Relaxed structures: I-42m Cu2CdSnS4(001) on P21/c Ca3WO6(001)

1 cell of Cu2CdSnS4(001) on 1 of Ca3WO6(001), with [100] along [100]; the film is strained by +4.5% and −0.7% in the plane and −2.8% along its normal. The learned potential PET-MAD placed the film on the substrate, for up to three pairs of terminations. DFT then relaxed up to 6 Å on each side of the interface, with the rest of the substrate held and the rest of the film rigid, and the same atoms of each slab alone.

The interface (15 Ca, 5 Cd, 10 Cu, 30 O, 20 S, 5 Sn and 5 W atoms), relaxed in r2SCAN+rVV10:
90
Lattice="5.5181 0 0 0 5.8114 0 0 0 60.48" pbc="T T F"
O 0.948 4.418 7.613
O 1.636 1.131 8.143
Ca 2.792 3.073 8.182
W 0.288 5.799 8.581
O 4.601 1.487 8.776
O 4.194 4.713 8.888
Ca 3.065 0.414 10.243
Ca 5.452 3.156 10.302
O 0.895 5.412 10.252
O 2.243 2.666 10.487
O 3.798 4.499 11.781
O 4.402 1.844 11.862
W 2.839 2.919 12.297
Ca 0.091 5.791 12.371
O 1.284 3.922 12.718
O 1.936 1.302 12.88
O 3.485 3.217 14.109
Ca 0.178 2.558 14.257
Ca 2.752 5.464 14.354
O 4.964 0.311 14.503
O 0.994 4.208 15.731
O 1.647 1.016 15.893
W 0.073 0 16.297
Ca 2.833 2.906 16.297
O 4.019 4.796 16.702
O 4.671 1.604 16.864
O 0.702 5.5 18.092
Ca 2.913 0.348 18.241
Ca 5.487 3.253 18.337
O 2.18 2.595 18.486
O 3.729 4.51 19.715
O 4.381 1.89 19.877
Ca 0.049 0 20.281
W 2.808 2.906 20.281
O 1.235 3.922 20.685
O 1.887 1.302 20.847
O 3.442 3.227 22.069
Ca 0.126 2.548 22.204
Ca 2.7 5.472 22.327
O 4.917 0.3 22.455
O 0.88 4.154 23.742
O 1.585 1.005 23.898
Ca 2.812 2.924 24.242
W 5.499 5.809 24.282
O 3.878 4.86 24.643
O 4.615 1.626 24.814
O 0.566 5.467 26.032
Ca 2.703 0.443 26.096
Ca 0.147 3.219 26.088
O 2.228 2.613 26.413
Cu 3.027 3.337 27.946
S 4.889 2.265 28.752
S 2.302 5.257 28.781
Cd 0.893 3.661 30.234
Sn 3.682 0.779 30.254
S 2.368 2.212 31.733
S 5.059 5.235 31.732
Cu 0.954 0.821 32.912
Cu 3.711 3.726 32.852
S 5.13 2.325 34.038
S 2.283 5.12 34.039
Cd 3.705 0.818 35.525
Sn 0.946 3.724 35.525
S 2.285 2.329 37.01
S 5.122 5.114 37.01
Cu 0.945 0.815 38.149
Cu 3.704 3.72 38.183
S 5.042 2.214 39.318
S 2.37 5.23 39.318
Sn 3.705 0.818 40.805
Cd 0.947 3.724 40.804
S 2.362 2.208 42.289
S 5.045 5.235 42.29
Cu 3.704 3.72 43.429
Cu 0.945 0.814 43.462
S 5.13 2.325 44.597
S 2.283 5.12 44.598
Cd 3.705 0.818 46.083
Sn 0.946 3.724 46.084
S 2.285 2.329 47.569
S 5.122 5.114 47.568
Cu 0.946 0.815 48.694
Cu 3.704 3.721 48.757
S 5.042 2.205 49.856
S 2.367 5.236 49.855
Sn 3.703 0.817 51.359
Cd 0.945 3.724 51.373
S 2.3 2.121 52.858
Cu 3.697 3.721 52.896
S 5.098 5.317 52.858

The strained slab of I-42m Cu2CdSnS4(001) alone (5 Cd, 10 Cu, 20 S and 5 Sn atoms), relaxed in r2SCAN+rVV10:
40
Lattice="5.5181 0 0 0 5.8114 0 0 0 38.4" pbc="T T F"
S 5.108 2.128 7.126
Cu 3.705 3.724 7.08
S 2.304 5.321 7.127
Sn 3.708 0.817 8.635
Cd 0.949 3.722 8.635
S 2.373 2.206 10.135
S 5.045 5.241 10.135
Cu 0.951 0.817 11.311
Cu 3.709 3.723 11.252
S 5.133 2.325 12.435
S 2.286 5.121 12.435
Cd 3.709 0.819 13.921
Sn 0.95 3.725 13.922
S 2.289 2.33 15.407
S 5.125 5.115 15.406
Cu 0.949 0.815 16.546
Cu 3.707 3.721 16.579
S 5.045 2.215 17.715
S 2.374 5.231 17.714
Sn 3.709 0.819 19.201
Cd 0.95 3.725 19.201
S 2.366 2.209 20.685
S 5.048 5.236 20.686
Cu 3.708 3.721 21.825
Cu 0.948 0.815 21.858
S 5.133 2.325 22.993
S 2.286 5.121 22.994
Cd 3.709 0.819 24.48
Sn 0.95 3.725 24.48
S 2.289 2.33 25.965
S 5.125 5.115 25.965
Cu 0.95 0.816 27.091
Cu 3.707 3.721 27.154
S 5.045 2.205 28.253
S 2.37 5.237 28.251
Sn 3.706 0.817 29.755
Cd 0.948 3.725 29.769
S 2.304 2.122 31.254
Cu 3.7 3.722 31.293
S 5.101 5.318 31.255

The interface (15 Ca, 5 Cd, 10 Cu, 30 O, 20 S, 5 Sn and 5 W atoms), relaxed in r2SCAN+rVV10:
90
Lattice="5.5181 0 0 0 5.8114 0 0 0 60.48" pbc="T T F"
O 0.672 5.48 7.634
Ca 2.68 0.311 7.975
O 2.389 2.595 7.956
Ca 0.253 3.37 7.999
O 3.769 4.553 9.25
O 4.558 1.985 9.433
Ca 0.073 0.022 9.762
W 2.929 2.909 9.756
O 1.299 3.881 10.139
O 2.031 1.234 10.239
O 3.476 3.202 11.584
Ca 0.183 2.562 11.71
Ca 2.757 5.456 11.809
O 4.964 0.319 11.969
O 0.994 4.208 13.186
O 1.647 1.016 13.348
W 0.073 0 13.753
Ca 2.833 2.906 13.753
O 4.019 4.796 14.157
O 4.671 1.604 14.319
O 0.702 5.5 15.547
Ca 2.913 0.348 15.696
Ca 5.487 3.253 15.793
O 2.18 2.595 15.941
O 3.729 4.51 17.17
O 4.381 1.89 17.332
Ca 0.049 0 17.736
W 2.808 2.906 17.736
O 1.235 3.922 18.14
O 1.887 1.302 18.303
O 3.436 3.217 19.531
Ca 0.129 2.558 19.68
Ca 2.703 5.464 19.776
O 4.915 0.311 19.925
O 0.945 4.208 21.153
O 1.597 1 21.305
Ca 2.794 2.88 21.638
W 0.033 0.003 21.74
O 3.982 4.754 22.157
O 4.599 1.594 22.261
O 0.621 5.554 23.55
Ca 2.903 0.269 23.709
O 2.025 2.559 23.748
Ca 5.336 3.288 23.786
O 4.187 1.806 25.178
O 3.734 4.392 25.193
W 2.587 2.894 25.434
Ca 5.504 0.069 25.909
O 1.159 3.92 25.891
O 1.891 1.361 26.256
Cu 1.681 1.692 28.239
S 3.019 3.356 28.707
S 0.144 0.229 28.823
Sn 1.571 4.625 30.193
Cd 4.253 1.776 30.284
S 2.878 0.199 31.727
S 0.245 3.249 31.714
Cu 1.561 1.728 32.843
Cu 4.326 4.631 32.883
S 0.14 0.331 34.02
S 2.987 3.126 34.019
Sn 4.322 1.727 35.506
Cd 1.563 4.633 35.506
S 2.979 0.337 36.99
S 0.143 3.121 36.991
Cu 4.321 4.636 38.13
Cu 1.561 1.731 38.164
S 0.228 0.221 39.298
S 2.899 3.237 39.299
Cd 4.322 1.727 40.785
Sn 1.563 4.633 40.785
S 2.902 0.216 42.27
S 0.22 3.242 42.27
Cu 1.562 1.731 43.409
Cu 4.321 4.637 43.443
S 0.14 0.331 44.578
S 2.987 3.126 44.578
Sn 4.322 1.727 46.065
Cd 1.563 4.633 46.064
S 2.979 0.337 47.549
S 0.143 3.121 47.549
Cu 1.561 1.73 48.738
Cu 4.322 4.636 48.675
S 0.225 0.214 49.835
S 2.899 3.246 49.837
Sn 1.56 4.634 51.339
Cd 4.321 1.727 51.354
S 2.955 0.134 52.839
S 0.158 3.33 52.838
Cu 1.555 1.73 52.877
